Relaxed structures: TiN(001) on KBr(110) (rock salt structure)

The metal film is strained to fit the substrate, and the learned potential PET-MAD placed it. DFT then relaxed the substrate's upper half and the film's two nearest planes, with the rest of the film rigid.

The substrate's slab alone (12 Br and 12 K atoms), relaxed in r2SCAN+rVV10:
24
Lattice="0 6.5366 0 -13.8663 0 0 0 0 27.2907" pbc="T T F"
Br -13.862 3.266 5.5
Br -9.24 3.266 5.5
Br -4.617 3.266 5.5
K -9.247 6.532 5.529
K -4.625 6.532 5.529
K -0.003 6.532 5.529
Br -11.555 0 7.754
Br -6.933 0 7.754
Br -2.311 0 7.754
K -11.555 3.268 7.754
K -6.933 3.268 7.754
K -2.311 3.268 7.754
Br -9.249 3.172 10.119
Br -13.861 3.345 10.121
Br -4.62 3.262 10.123
K -13.862 0.077 10.153
K -9.253 6.441 10.152
K -4.624 6.53 10.158
K -6.937 3.043 12.317
K -11.552 3.249 12.332
K -2.304 3.473 12.319
Br -2.304 0.225 12.387
Br -6.948 6.294 12.384
Br -11.558 6.519 12.412

The substrate's slab alone (12 Br and 12 K atoms), relaxed in r2SCAN+rVV10:
24
Lattice="0 6.5366 0 -13.8663 0 0 0 0 27.2907" pbc="T T F"
Br -13.862 3.266 5.5
Br -9.24 3.266 5.5
Br -4.617 3.266 5.5
K -9.247 6.532 5.529
K -4.625 6.532 5.529
K -0.003 6.532 5.529
Br -11.555 0 7.754
Br -6.933 0 7.754
Br -2.311 0 7.754
K -11.555 3.268 7.754
K -6.933 3.268 7.754
K -2.311 3.268 7.754
K -9.244 0 10.065
K -4.622 0 10.065
K 0 0 10.065
Br -9.244 3.268 10.065
Br -4.622 3.268 10.065
Br 0 3.268 10.065
K -11.557 3.263 12.29
K -6.935 3.263 12.29
K -2.313 3.263 12.29
Br -11.557 6.531 12.312
Br -6.935 6.531 12.312
Br -2.313 6.531 12.312

The strained film alone (40 N and 40 Ti atoms), relaxed in r2SCAN+rVV10:
80
Lattice="0 6.5366 0 -13.8663 0 0 0 0 27.2907" pbc="T T F"
N -13.712 0.578 14.58
N -6.779 0.578 14.58
N -10.938 1.886 14.58
N -4.005 1.886 14.58
N -8.165 3.193 14.58
N -1.232 3.193 14.58
N -12.325 4.5 14.58
N -5.392 4.5 14.58
N -9.552 5.808 14.58
N -2.619 5.808 14.58
Ti -8.858 1.232 14.734
Ti -1.925 1.232 14.734
Ti -13.018 2.539 14.734
Ti -6.085 2.539 14.734
Ti -10.245 3.846 14.734
Ti -3.312 3.846 14.734
Ti -7.472 5.154 14.734
Ti -0.539 5.154 14.734
Ti -11.632 6.461 14.734
Ti -4.699 6.461 14.734
Ti -13.711 0.578 16.736
Ti -6.778 0.578 16.736
N -8.858 1.232 16.716
N -1.925 1.232 16.716
Ti -10.938 1.886 16.736
Ti -4.005 1.886 16.736
N -13.018 2.539 16.716
N -6.085 2.539 16.716
Ti -8.165 3.193 16.736
Ti -1.232 3.193 16.736
N -10.245 3.847 16.716
N -3.312 3.847 16.716
Ti -12.325 4.5 16.736
Ti -5.392 4.5 16.736
N -7.472 5.154 16.716
N -0.538 5.154 16.716
Ti -9.551 5.808 16.736
Ti -2.618 5.808 16.736
N -11.632 6.461 16.716
N -4.698 6.461 16.716
N -13.713 0.578 18.835
N -6.779 0.578 18.835
Ti -8.86 1.232 18.835
Ti -1.926 1.232 18.835
N -10.939 1.885 18.835
N -4.006 1.885 18.835
Ti -13.019 2.539 18.835
Ti -6.086 2.539 18.835
N -8.166 3.193 18.835
N -1.233 3.193 18.835
Ti -10.246 3.846 18.835
Ti -3.313 3.846 18.835
N -12.326 4.5 18.835
N -5.393 4.5 18.835
Ti -7.473 5.154 18.835
Ti -0.54 5.154 18.835
N -9.553 5.808 18.835
N -2.62 5.808 18.835
Ti -11.633 6.461 18.835
Ti -4.7 6.461 18.835
Ti -13.713 0.578 20.948
Ti -6.779 0.578 20.948
N -8.86 1.232 20.948
N -1.926 1.232 20.948
Ti -10.939 1.885 20.948
Ti -4.006 1.885 20.948
N -13.019 2.539 20.948
N -6.086 2.539 20.948
Ti -8.166 3.193 20.948
Ti -1.233 3.193 20.948
N -10.246 3.846 20.948
N -3.313 3.846 20.948
Ti -12.326 4.5 20.948
Ti -5.393 4.5 20.948
N -7.473 5.154 20.948
N -0.54 5.154 20.948
Ti -9.553 5.807 20.948
Ti -2.62 5.807 20.948
N -11.633 6.461 20.948
N -4.7 6.461 20.948
